Relaxed structures: P4/nmm PrOBr(001) on Fd-3m Si(100)

4 cells of PrOBr(001) on 5 of Si(100), with [010] along [01-3]; the film is strained by +4.7% and +4.7% in the plane and −6.0% along its normal. The learned potential PET-MAD placed the film on the substrate, for up to three pairs of terminations. DFT then relaxed up to 6 Å on each side of the interface, with the rest of the substrate held and the rest of the film rigid, and the same atoms of each slab alone.

The interface (24 Br, 10 H, 24 O, 24 Pr and 85 Si atoms), relaxed in r2SCAN+rVV10:
167
Lattice="3.8403 7.6806 0 -7.6806 3.8403 0 0 0 57.6" pbc="T T F"
H -1.918 1.659 6.688
H -5.758 5.5 6.688
H -1.918 5.5 6.688
H 1.923 5.5 6.688
H -1.918 9.34 6.688
H -5.766 3.691 7.838
H -1.926 3.691 7.838
H -5.766 7.531 7.838
H -1.926 7.531 7.838
H 1.915 7.531 7.838
Si -1.92 2.223 8.062
Si -5.761 6.063 8.062
Si -1.92 6.063 8.062
Si 1.92 6.063 8.062
Si -1.92 9.904 8.062
Si -0.001 1.895 9.353
Si -3.842 5.736 9.353
Si -0.001 5.736 9.353
Si -3.842 9.576 9.353
Si -0.001 9.576 9.353
Si -3.84 3.818 10.709
Si 0 3.818 10.709
Si -3.84 7.658 10.709
Si 0 7.658 10.709
Si -3.84 11.498 10.709
Si -5.761 3.842 12.066
Si -1.921 3.842 12.066
Si 1.92 3.842 12.066
Si -1.921 7.683 12.066
Si 1.92 7.683 12.066
Si -1.92 1.92 13.42
Si -5.76 5.76 13.42
Si -1.92 5.76 13.42
Si 1.92 5.76 13.42
Si -1.92 9.601 13.42
Si -3.84 1.92 14.778
Si 0 1.92 14.778
Si -3.84 5.76 14.778
Si 0 5.76 14.778
Si -3.84 9.601 14.778
Si 0 0 16.136
Si -3.84 3.84 16.136
Si 0 3.84 16.136
Si -3.84 7.681 16.136
Si 0 7.681 16.136
Si -5.76 3.84 17.493
Si -1.92 3.84 17.493
Si 1.92 3.84 17.493
Si -1.92 7.681 17.493
Si 1.92 7.681 17.493
Si -1.92 1.92 18.851
Si -5.76 5.76 18.851
Si -1.92 5.76 18.851
Si 1.92 5.76 18.851
Si -1.92 9.601 18.851
Si -3.84 1.92 20.209
Si 0 1.92 20.209
Si -3.84 5.76 20.209
Si 0 5.76 20.209
Si -3.84 9.601 20.209
Si 0 0 21.567
Si -3.84 3.84 21.567
Si 0 3.84 21.567
Si -3.84 7.681 21.567
Si 0 7.681 21.567
Si -5.76 3.84 22.924
Si -1.92 3.84 22.924
Si 1.92 3.84 22.924
Si -1.92 7.681 22.924
Si 1.92 7.681 22.924
Si -1.92 1.92 24.282
Si -5.76 5.76 24.282
Si -1.92 5.76 24.282
Si 1.92 5.76 24.282
Si -1.92 9.601 24.282
Si -0.001 1.994 25.63
Si -3.836 5.7 25.631
Si -0.001 5.794 25.645
Si -3.851 9.529 25.601
Si -3.823 1.945 25.692
Si -3.835 11.508 26.817
Si -3.927 7.593 26.969
Si 0.039 7.695 27.045
Si -3.814 3.853 27.115
Si 0.048 3.921 27.059
Si -5.864 3.964 28.295
Si 2.051 7.561 28.309
Si -1.989 7.667 28.27
Si -1.861 3.997 28.504
Si -5.742 7.651 28.489
Si -2.741 9.648 29.24
Si -1.06 1.889 29.291
Si -6.401 5.718 29.791
Si 2.61 5.731 29.775
Si -1.362 6.016 29.776
Br -3.387 6.059 31.434
Br -1.696 9.903 31.536
Br -1.927 1.054 31.556
Br 0.087 4.225 31.942
Pr -6.596 5.345 33.09
Pr -0.822 7.185 33.1
Pr -4.675 9.148 33.054
Pr -2.699 3.428 33.263
O -3.715 11.064 34.12
O -4.674 4.363 34.181
O 1.139 6.308 34.165
O -5.554 7.219 34.191
O -2.742 8.179 34.169
O 0.127 9.143 34.22
O -0.812 2.406 34.334
O -1.771 5.349 34.31
Pr 0.19 4.356 35.299
Pr -3.702 6.298 35.35
Pr 2.066 8.176 35.338
Pr -1.8 10.104 35.276
Br -2.729 3.396 36.748
Br -6.569 5.316 36.748
Br -0.808 7.236 36.748
Br -4.649 9.156 36.748
Br 0.151 4.356 38.631
Br -3.69 6.276 38.631
Br 2.071 8.196 38.631
Br -1.769 10.116 38.631
Pr -2.731 3.396 40.067
Pr -6.571 5.316 40.067
Pr -0.811 7.236 40.067
Pr -4.651 9.157 40.067
O -1.773 5.317 41.148
O -5.613 7.237 41.148
O 0.147 9.157 41.148
O -3.693 11.077 41.148
O -0.811 2.435 41.153
O -4.651 4.356 41.153
O 1.109 6.276 41.153
O -2.731 8.196 41.153
Pr 0.149 4.357 42.234
Pr -3.691 6.278 42.234
Pr 2.069 8.198 42.234
Pr -1.771 10.118 42.234
Br -2.729 3.396 43.669
Br -6.569 5.316 43.669
Br -0.808 7.236 43.669
Br -4.649 9.156 43.669
Br 0.151 4.356 45.552
Br -3.69 6.276 45.552
Br 2.071 8.196 45.552
Br -1.769 10.116 45.552
Pr -2.736 3.398 47.009
Pr -6.576 5.319 47.009
Pr -0.816 7.239 47.009
Pr -4.656 9.159 47.009
O -0.805 2.436 48.134
O -4.645 4.356 48.134
O -1.772 5.318 48.132
O 1.116 6.276 48.134
O -5.612 7.238 48.132
O -2.725 8.196 48.134
O 0.149 9.158 48.132
O -3.692 11.078 48.132
Pr 0.15 4.354 49.251
Pr -3.69 6.274 49.251
Pr 2.07 8.194 49.251
Pr -1.77 10.114 49.251
Br -2.73 3.394 50.792
Br -6.57 5.314 50.792
Br -0.809 7.234 50.792
Br -4.65 9.154 50.792

The strained slab of P4/nmm PrOBr(001) alone (24 Br, 24 O and 24 Pr atoms), relaxed in r2SCAN+rVV10:
72
Lattice="3.8403 7.6806 0 -7.6806 3.8403 0 0 0 33.6" pbc="T T F"
Br 0.165 4.354 7.237
Br -3.675 6.274 7.237
Br 2.086 8.194 7.237
Br -1.755 10.114 7.237
Pr -2.715 3.395 8.784
Pr -6.555 5.315 8.784
Pr -0.795 7.235 8.784
Pr -4.635 9.155 8.784
O -0.794 2.434 9.87
O -4.635 4.354 9.87
O -1.755 5.314 9.87
O 1.126 6.274 9.87
O -5.595 7.235 9.87
O -2.715 8.195 9.87
O 0.165 9.155 9.87
O -3.675 11.075 9.87
Pr 0.166 4.354 10.963
Pr -3.675 6.275 10.963
Pr 2.086 8.195 10.963
Pr -1.755 10.115 10.963
Br -2.714 3.393 12.398
Br -6.554 5.313 12.398
Br -0.794 7.233 12.398
Br -4.634 9.154 12.398
Br 0.166 4.353 14.281
Br -3.675 6.273 14.281
Br 2.086 8.194 14.281
Br -1.755 10.114 14.281
Pr -2.716 3.393 15.717
Pr -6.556 5.314 15.717
Pr -0.796 7.234 15.717
Pr -4.636 9.154 15.717
O -0.796 2.433 16.803
O -4.637 4.353 16.803
O -1.758 5.314 16.798
O 1.124 6.273 16.803
O -5.598 7.234 16.798
O -2.716 8.193 16.803
O 0.162 9.155 16.798
O -3.678 11.075 16.798
Pr 0.164 4.355 17.884
Pr -3.677 6.275 17.884
Pr 2.084 8.195 17.884
Pr -1.756 10.115 17.884
Br -2.714 3.393 19.319
Br -6.554 5.313 19.319
Br -0.794 7.233 19.319
Br -4.634 9.154 19.319
Br 0.166 4.353 21.202
Br -3.675 6.273 21.202
Br 2.086 8.194 21.202
Br -1.755 10.114 21.202
Pr -2.721 3.396 22.659
Pr -6.561 5.316 22.659
Pr -0.801 7.236 22.659
Pr -4.641 9.156 22.659
O -0.79 2.433 23.784
O -4.63 4.353 23.784
O -1.757 5.315 23.782
O 1.13 6.273 23.784
O -5.597 7.235 23.782
O -2.71 8.193 23.784
O 0.163 9.155 23.782
O -3.677 11.075 23.782
Pr 0.165 4.351 24.901
Pr -3.676 6.271 24.901
Pr 2.085 8.191 24.901
Pr -1.756 10.111 24.901
Br -2.715 3.391 26.442
Br -6.555 5.311 26.442
Br -0.795 7.231 26.442
Br -4.635 9.152 26.442
